Relaxed point defects in Ca2Pt3Ga (R-3m)

Each is one defect in a periodic cell, named by the atoms that it adds and removes. Nearby atoms may have rearranged, and its site needn't be the most stable one. Unless it was free, the lattice is the bulk crystal's, which may come from another functional.

One Pt vacancy (Ca16Ga8Pt23), relaxed in r2SCAN:
47
Lattice="-5.5799 3.2216 8.2311 -5.5799 -3.2216 -8.2311 0 -6.4431 8.2311" pbc="T T T"
Pt -4.181 -2.425 -6.13
Ca -5.613 -3.212 -3.607
Pt -6.968 -5.628 -2.07
Pt -4.168 -5.64 -2.019
Pt -6.968 -0.815 -2.046
Ca -5.613 -3.231 -0.508
Ga -5.58 -0.003 0.003
Ga 0 -0.003 0.003
Ca -2.79 -1.599 0.444
Ca -5.581 -6.444 0.517
Ca -8.37 -1.612 0.555
Pt -4.181 -4.018 2.015
Pt -2.79 -6.443 2.058
Pt -9.762 -4.027 2.068
Pt -6.978 -4.027 2.068
Pt -5.58 -1.611 2.058
Pt 0 -1.611 2.058
Pt -6.979 0.797 2.101
Ca -5.581 -6.442 3.598
Ca -2.79 -1.609 3.56
Ca -8.37 -1.622 3.671
Ga -8.37 -8.048 4.116
Ga -2.79 -8.023 4.145
Ga -5.579 -3.219 4.112
Ga 0 -3.219 4.112
Ca -8.37 -4.845 4.638
Ca -2.79 -4.798 4.603
Ca -5.547 0.01 4.624
Pt -4.168 -7.246 6.134
Pt -1.412 -7.246 6.134
Pt -5.58 -4.832 6.173
Pt 0 -4.832 6.173
Pt -6.992 -2.419 6.212
Pt -4.192 -2.406 6.161
Pt -2.79 0 6.173
Pt -4.192 2.406 6.185
Ca -8.37 -4.866 7.744
Ca -2.79 -4.82 7.709
Ca -5.547 -0.01 7.723
Ga -8.37 -1.642 8.202
Ga -2.79 -1.617 8.231
Ca -5.579 -3.223 8.748
Pt -6.979 -0.797 10.246
Pt -4.182 -5.638 10.278
Pt -1.398 -5.638 10.278
Pt -2.79 -3.222 10.289
Ca -5.579 -3.22 11.829
